Relaxed structures: CuAg3Mo2Te8

Biaxial strain was applied to CuAg3Mo2Te8 in the (010) plane. Positive strain is tensile. Indices refer to the conventional cell of the ordered crystal (F222). On the tetragonal axes of the simpler crystal in which Ag and Cu aren't told apart, (010) is of the type {001}. The atoms and the rest of the lattice relaxed, so that the only stress is the imposed one.

CuAg3Mo2Te8 (F222), -1% biaxial strain in the (010) plane, relaxed in r2SCAN+rVV10 (VASP):
{"group": "F222", "cell": {"a": 11.734, "b": 12.031, "c": 12.094}, "sites": [["Ag", "4b", 0, 0, 0.5], ["Ag", "8h", 0.25, 0.25, 0.0003], ["Cu", "4a", 0, 0, 0], ["Mo", "8e", 0.2446, 0, 0], ["Te", "16k", 0.1202, 0.1165, 0.1325], ["Te", "16k", 0.1377, 0.1131, 0.6416]]}

CuAg3Mo2Te8 (F222), -1% biaxial strain in the (010) plane, relaxed in rev-vdW-DF2 (VASP):
{"group": "F222", "cell": {"a": 11.712, "b": 11.986, "c": 12.018}, "sites": [["Ag", "4a", 0, 0, 0], ["Ag", "8h", 0.25, 0.25, 0.5001], ["Cu", "4b", 0, 0, 0.5], ["Mo", "8e", 0.2447, 0, 0.5], ["Te", "16k", 0.1204, 0.1166, 0.6358], ["Te", "16k", 0.1378, 0.113, 0.1451]]}

CuAg3Mo2Te8 (F222), +1% biaxial strain in the (010) plane, relaxed in r2SCAN+rVV10 (VASP):
{"group": "F222", "cell": {"a": 11.942, "b": 11.971, "c": 12.274}, "sites": [["Ag", "4d", 0.25, 0.25, 0.75], ["Ag", "8e", 0.2477, 0, 0.5], ["Cu", "4c", 0.25, 0.25, 0.25], ["Mo", "8i", 0.25, 0.0053, 0.25], ["Te", "16k", 0.1101, 0.1115, 0.8633], ["Te", "16k", 0.1174, 0.1286, 0.3644]]}

CuAg3Mo2Te8 (F222), +1% biaxial strain in the (010) plane, relaxed in rev-vdW-DF2 (VASP):
{"group": "F222", "cell": {"a": 11.86, "b": 11.949, "c": 12.228}, "sites": [["Ag", "4d", 0.25, 0.25, 0.75], ["Ag", "8e", 0.2476, 0, 0.5], ["Cu", "4c", 0.25, 0.25, 0.25], ["Mo", "8i", 0.25, 0.005, 0.25], ["Te", "16k", 0.1068, 0.1116, 0.8635], ["Te", "16k", 0.114, 0.1283, 0.3644]]}

CuAg3Mo2Te8 (F222), +2% biaxial strain in the (010) plane, relaxed in r2SCAN+rVV10 (VASP):
{"group": "F222", "cell": {"a": 11.868, "b": 12.09, "c": 12.396}, "sites": [["Ag", "4c", 0.25, 0.25, 0.25], ["Ag", "8e", 0.2469, 0, 0], ["Cu", "4d", 0.25, 0.25, 0.75], ["Mo", "8i", 0.25, 0.0052, 0.75], ["Te", "16k", 0.1108, 0.1111, 0.3632], ["Te", "16k", 0.1175, 0.128, 0.8635]]}

CuAg3Mo2Te8 (F222), +2% biaxial strain in the (010) plane, relaxed in rev-vdW-DF2 (VASP):
{"group": "F222", "cell": {"a": 11.782, "b": 12.067, "c": 12.35}, "sites": [["Ag", "4c", 0.25, 0.25, 0.25], ["Ag", "8e", 0.2468, 0, 0], ["Cu", "4d", 0.25, 0.25, 0.75], ["Mo", "8i", 0.25, 0.0049, 0.75], ["Te", "16k", 0.1074, 0.1113, 0.3634], ["Te", "16k", 0.114, 0.1277, 0.8635]]}

CuAg3Mo2Te8 (F222), +2% biaxial strain in the (010) plane, other dimensions held, relaxed in r2SCAN+rVV10 (VASP):
{"group": "F222", "cell": {"a": 12.018, "b": 12.09, "c": 12.396}, "sites": [["Ag", "4c", 0.25, 0.25, 0.25], ["Ag", "8e", 0.2479, 0, 0], ["Cu", "4d", 0.25, 0.25, 0.75], ["Mo", "8i", 0.25, 0.0053, 0.75], ["Te", "16k", 0.1118, 0.1109, 0.3626], ["Te", "16k", 0.1193, 0.128, 0.8638]]}

CuAg3Mo2Te8 (F222), +2% biaxial strain in the (010) plane, other dimensions held, relaxed in rev-vdW-DF2 (VASP):
{"group": "F222", "cell": {"a": 11.941, "b": 12.067, "c": 12.35}, "sites": [["Ag", "4c", 0.25, 0.25, 0.25], ["Ag", "8e", 0.2481, 0, 0], ["Cu", "4d", 0.25, 0.25, 0.75], ["Mo", "8i", 0.25, 0.005, 0.75], ["Te", "16k", 0.1084, 0.1111, 0.3627], ["Te", "16k", 0.116, 0.1277, 0.8639]]}
